Relaxed structures from a DFT study of these cases:
- Ta (Im-3m)
- pseudomorphic Ta on Ir(110)

They can include metastable forms and reference structures, such as a clean host or a free molecule. Learned potentials proposed many of the starting structures, and made any amorphous part.

Whole layers (Ir11Ta, net moment 0.6 μB), relaxed in r2SCAN+rVV10 with the first 3 atoms held:
12
Lattice="2.7111 0 0 0 3.834 0 0 0 35.6" pbc="T T F"
Ir 0 0 2
Ir 1.355 1.917 3.355
Ir 0 0 4.711
Ir 1.355 1.917 6.076
Ir 0 0 7.392
Ir 1.355 1.917 8.763
Ir 0 0 10.111
Ir 1.355 1.917 11.46
Ir 0 0 12.844
Ir 1.355 1.917 14.205
Ir 0 0 15.626
Ta 1.355 1.917 16.894

Whole layers (Ir11Ta, net moment 0.6 μB), relaxed in PBEsol with the first 3 atoms held:
12
Lattice="2.7085 0 0 0 3.8304 0 0 0 35.5665" pbc="T T F"
Ir 0 0 1.998
Ir 1.354 1.915 3.352
Ir 0 0 4.707
Ir 1.354 1.915 6.065
Ir 0 0 7.383
Ir 1.354 1.915 8.752
Ir 0 0 10.098
Ir 1.354 1.915 11.448
Ir 0 0 12.828
Ir 1.354 1.915 14.189
Ir 0 0 15.601
Ta 1.354 1.915 16.869

Whole layers (Ir11Ta, net moment 0.5 μB), relaxed in rev-vdW-DF2 with the first 3 atoms held:
12
Lattice="2.7288 0 0 0 3.8591 0 0 0 35.8332" pbc="T T F"
Ir 0 0 2.013
Ir 1.364 1.93 3.377
Ir 0 0 4.742
Ir 1.364 1.93 6.113
Ir 0 0 7.439
Ir 1.364 1.93 8.819
Ir 0 0 10.174
Ir 1.364 1.93 11.535
Ir 0 0 12.925
Ir 1.364 1.93 14.297
Ir 0 0 15.732
Ta 1.364 1.93 16.99

Whole layers (Ir11Ta, net moment 0.7 μB), relaxed in RPBE with the first 3 atoms held:
12
Lattice="2.7481 0 0 0 3.8864 0 0 0 36.0866" pbc="T T F"
Ir 0 0 2.027
Ir 1.374 1.943 3.401
Ir 0 0 4.775
Ir 1.374 1.943 6.158
Ir 0 0 7.491
Ir 1.374 1.943 8.88
Ir 0 0 10.246
Ir 1.374 1.943 11.614
Ir 0 0 13.015
Ir 1.374 1.943 14.397
Ir 0 0 15.85
Ta 1.374 1.943 17.109

Whole layers (Ir11Ta2), relaxed in PBEsol with the first 3 atoms held:
13
Lattice="2.7085 0 0 0 3.8304 0 0 0 35.5665" pbc="T T F"
Ir 0 0 1.998
Ir 1.354 1.915 3.352
Ir 0 0 4.707
Ir 1.354 1.915 6.068
Ir 2.707 0 7.381
Ir 1.353 1.915 8.759
Ir 2.706 0 10.104
Ir 1.352 1.915 11.441
Ir 2.707 0 12.837
Ir 1.353 1.915 14.181
Ir 2.707 0 15.551
Ta 1.353 1.915 16.96
Ta 2.707 0 18.602

Whole layers (Ir11Ta2), relaxed in rev-vdW-DF2 with the first 3 atoms held:
13
Lattice="2.7288 0 0 0 3.8591 0 0 0 35.8332" pbc="T T F"
Ir 0 0 2.013
Ir 1.364 1.93 3.377
Ir 0 0 4.742
Ir 1.364 1.93 6.116
Ir 2.727 0 7.437
Ir 1.362 1.93 8.826
Ir 2.725 0 10.18
Ir 1.361 1.93 11.526
Ir 2.725 0 12.935
Ir 1.361 1.93 14.287
Ir 2.726 0 15.674
Ta 1.362 1.93 17.084
Ta 2.726 0 18.735

Whole layers (Ir11Ta2), relaxed in RPBE with the first 3 atoms held:
13
Lattice="2.7481 0 0 0 3.8864 0 0 0 36.0866" pbc="T T F"
Ir 0 0 2.027
Ir 1.374 1.943 3.401
Ir 0 0 4.775
Ir 1.374 1.943 6.161
Ir 0 0 7.487
Ir 1.374 1.943 8.889
Ir 0 0 10.252
Ir 1.375 1.943 11.607
Ir 0.001 0 13.027
Ir 1.375 1.943 14.388
Ir 0.001 0 15.783
Ta 1.375 1.943 17.21
Ta 0 0 18.884

Whole layers (Ir11Ta2, net moment 0.6 μB), relaxed in r2SCAN+rVV10 with the first 3 atoms held:
13
Lattice="2.7111 0 0 0 3.834 0 0 0 35.6" pbc="T T F"
Ir 0 0 2
Ir 1.355 1.917 3.355
Ir 0 0 4.711
Ir 1.355 1.917 6.078
Ir 2.711 0 7.388
Ir 1.355 1.917 8.77
Ir 2.71 0 10.115
Ir 1.355 1.917 11.453
Ir 2.71 0 12.853
Ir 1.355 1.917 14.196
Ir 2.71 0 15.569
Ta 1.354 1.917 16.983
Ta 2.71 0 18.654

Whole layers (Ir11Ta2, net moment 1.3 μB), relaxed in r2SCAN+rVV10 with the first 3 atoms held:
13
Lattice="2.7111 0 0 0 3.834 0 0 0 35.6" pbc="T T F"
Ir 0 0 2
Ir 1.355 1.917 3.355
Ir 0 0 4.711
Ir 1.355 1.917 6.077
Ir 0 0 7.388
Ir 1.355 1.917 8.768
Ir 0 0 10.12
Ir 1.355 1.917 11.449
Ir 0 0 12.853
Ir 1.355 1.917 14.184
Ir 0 0 15.575
Ta 1.355 1.917 16.936
Ta 1.355 0 18.89

Whole layers (Ir11Ta2, net moment 0.6 μB), relaxed in r2SCAN+rVV10 with the first 3 atoms held:
13
Lattice="2.7111 0 0 0 3.834 0 0 0 35.6" pbc="T T F"
Ir 0 0 2
Ir 1.355 1.917 3.355
Ir 0 0 4.711
Ir 1.355 1.917 6.076
Ir 0 0 7.392
Ir 1.355 1.917 8.773
Ir 0 0 10.111
Ir 1.355 1.917 11.469
Ir 0 0 12.827
Ir 1.355 1.917 14.209
Ir 0 0 15.489
Ta 0 1.917 17.196
Ta 1.355 0 18.836

Whole layers (Ir11Ta2), relaxed in r2SCAN+rVV10 with the first 3 atoms held:
13
Lattice="2.7111 0 0 0 3.834 0 0 0 35.6" pbc="T T F"
Ir 0 0 2
Ir 1.355 1.917 3.355
Ir 0 0 4.711
Ir 1.355 1.917 6.075
Ir 0 0 7.389
Ir 1.355 1.917 8.773
Ir 0 0 10.108
Ir 1.355 1.917 11.466
Ir 0 0 12.838
Ir 1.355 1.917 14.203
Ir 0 0 15.502
Ta 0 1.917 17.15
Ta 0 0 19.043

Whole layers (Ir11Ta3), relaxed in PBEsol with the first 3 atoms held:
14
Lattice="2.7085 0 0 0 3.8304 0 0 0 35.5665" pbc="T T F"
Ir 0 0 1.998
Ir 1.354 1.915 3.352
Ir 0 0 4.707
Ir 1.354 1.915 6.067
Ir 2.708 0 7.38
Ir 1.353 1.915 8.757
Ir 2.707 0 10.1
Ir 1.352 1.915 11.44
Ir 2.706 0 12.833
Ir 1.353 1.915 14.178
Ir 2.708 0 15.575
Ta 1.354 1.915 16.934
Ta 2.708 0 18.657
Ta 1.354 1.915 20.193

Whole layers (Ir11Ta3), relaxed in rev-vdW-DF2 with the first 3 atoms held:
14
Lattice="2.7288 0 0 0 3.8591 0 0 0 35.8332" pbc="T T F"
Ir 0 0 2.013
Ir 1.364 1.93 3.377
Ir 0 0 4.742
Ir 1.365 1.93 6.114
Ir 2.728 0 7.436
Ir 1.363 1.93 8.823
Ir 2.727 0 10.176
Ir 1.361 1.93 11.525
Ir 2.726 0 12.93
Ir 1.362 1.93 14.284
Ir 2.728 0 15.7
Ta 1.363 1.93 17.056
Ta 2.728 0 18.79
Ta 1.363 1.93 20.329

Whole layers (Ir11Ta3, net moment 0.2 μB), relaxed in RPBE with the first 3 atoms held:
14
Lattice="2.7481 0 0 0 3.8864 0 0 0 36.0866" pbc="T T F"
Ir 0 0 2.027
Ir 1.374 1.943 3.401
Ir 0 0 4.775
Ir 1.374 1.943 6.159
Ir 0 0 7.487
Ir 1.375 1.943 8.886
Ir 0.001 0 10.248
Ir 1.375 1.943 11.606
Ir 0.001 0 13.023
Ir 1.375 1.943 14.385
Ir 0.001 0 15.811
Ta 1.375 1.943 17.181
Ta 0.001 0 18.942
Ta 1.375 1.943 20.5

Whole layers (Ir11Ta3, net moment 0.4 μB), relaxed in r2SCAN+rVV10 with the first 3 atoms held:
14
Lattice="2.7111 0 0 0 3.834 0 0 0 35.6" pbc="T T F"
Ir 0 0 2
Ir 1.355 1.917 3.355
Ir 0 0 4.711
Ir 1.355 1.917 6.076
Ir 0 0 7.39
Ir 1.355 1.917 8.766
Ir 0 0 10.117
Ir 1.355 1.917 11.45
Ir 0 0 12.855
Ir 1.355 1.917 14.181
Ir 0 0 15.585
Ta 1.355 1.917 16.919
Ta 1.355 0 18.841
Ta 1.355 1.917 20.681

Whole layers (Ir11Ta3, net moment 0.3 μB), relaxed in r2SCAN+rVV10 with the first 3 atoms held:
14
Lattice="2.7111 0 0 0 3.834 0 0 0 35.6" pbc="T T F"
Ir 0 0 2
Ir 1.355 1.917 3.355
Ir 0 0 4.711
Ir 1.356 1.917 6.077
Ir 0 0 7.388
Ir 1.356 1.917 8.768
Ir 0 0 10.112
Ir 1.356 1.917 11.453
Ir 0 0 12.85
Ir 1.356 1.917 14.194
Ir 0 0 15.593
Ta 1.356 1.917 16.961
Ta 0.001 0 18.69
Ta 1.356 1.917 20.25

Whole layers (Ir11Ta3), relaxed in r2SCAN+rVV10 with the first 3 atoms held:
14
Lattice="2.7111 0 0 0 3.834 0 0 0 35.6" pbc="T T F"
Ir 0 0 2
Ir 1.355 1.917 3.355
Ir 0 0 4.711
Ir 1.355 1.917 6.076
Ir 0 0 7.391
Ir 1.355 1.917 8.773
Ir 0 0 10.11
Ir 1.355 1.917 11.467
Ir 0 0 12.839
Ir 1.355 1.917 14.204
Ir 0 0 15.502
Ta 0 1.917 17.136
Ta 1.355 0 18.665
Ta 1.355 1.917 20.505

Whole layers (Ir11Ta3, net moment 0.2 μB), relaxed in r2SCAN+rVV10 with the first 3 atoms held:
14
Lattice="2.7111 0 0 0 3.834 0 0 0 35.6" pbc="T T F"
Ir 0 0 2
Ir 1.355 1.917 3.355
Ir 0 0 4.711
Ir 1.355 1.917 6.076
Ir 0 0 7.393
Ir 1.355 1.917 8.774
Ir 0 0 10.108
Ir 1.355 1.917 11.471
Ir 0 0 12.83
Ir 1.355 1.917 14.199
Ir 0 0 15.521
Ta 0 1.917 17.163
Ta 0 0 19.115
Ta 1.355 1.917 20.651

Whole layers (Ir11Ta3, net moment 0.3 μB), relaxed in r2SCAN+rVV10 with the first 3 atoms held:
14
Lattice="2.7111 0 0 0 3.834 0 0 0 35.6" pbc="T T F"
Ir 0 0 2
Ir 1.355 1.917 3.355
Ir 0 0 4.711
Ir 1.355 1.917 6.073
Ir 0 0 7.394
Ir 1.355 1.917 8.772
Ir 0 0 10.107
Ir 1.355 1.917 11.472
Ir 0 0 12.826
Ir 1.355 1.917 14.202
Ir 0 0 15.514
Ta 0 1.917 17.168
Ta 0 0 19.106
Ta 0 1.917 20.962

Whole layers (Ir11Ta), relaxed in r2SCAN+rVV10 with the first 3 atoms held:
12
Lattice="2.7111 0 0 0 3.834 0 0 0 35.6" pbc="T T F"
Ir 0 0 2
Ir 1.355 1.917 3.355
Ir 0 0 4.711
Ir 1.355 1.917 6.066
Ir 0 0 7.398
Ir 1.355 1.917 8.76
Ir 0 0 10.102
Ir 1.355 1.917 11.501
Ir 0 0 12.845
Ir 1.355 1.917 14.186
Ta 0 0 15.649
Ir 1.355 1.917 16.956

Whole layers (Ir11Ta), relaxed in PBEsol with the first 3 atoms held:
12
Lattice="2.7085 0 0 0 3.8304 0 0 0 35.5665" pbc="T T F"
Ir 0 0 1.998
Ir 1.354 1.915 3.352
Ir 0 0 4.707
Ir 1.354 1.915 6.057
Ir 0 0 7.389
Ir 1.354 1.915 8.751
Ir 0 0 10.09
Ir 1.354 1.915 11.485
Ir 0 0 12.831
Ir 1.354 1.915 14.167
Ta 0 0 15.632
Ir 1.354 1.915 16.925

Whole layers (Ir11Ta), relaxed in rev-vdW-DF2 with the first 3 atoms held:
12
Lattice="2.7288 0 0 0 3.8591 0 0 0 35.8332" pbc="T T F"
Ir 0 0 2.013
Ir 1.364 1.93 3.377
Ir 0 0 4.742
Ir 1.364 1.93 6.104
Ir 0 0 7.444
Ir 1.364 1.93 8.817
Ir 0 0 10.164
Ir 1.364 1.93 11.57
Ir 0 0 12.927
Ir 1.364 1.93 14.274
Ta 0 0 15.742
Ir 1.364 1.93 17.054

Whole layers (Ir11Ta), relaxed in RPBE with the first 3 atoms held:
12
Lattice="2.7481 0 0 0 3.8864 0 0 0 36.0866" pbc="T T F"
Ir 0 0 2.027
Ir 1.374 1.943 3.401
Ir 0 0 4.775
Ir 1.374 1.943 6.148
Ir 0 0 7.496
Ir 1.374 1.943 8.88
Ir 0 0 10.236
Ir 1.374 1.943 11.654
Ir 0 0 13.017
Ir 1.374 1.943 14.374
Ta 0 0 15.856
Ir 1.374 1.943 17.18
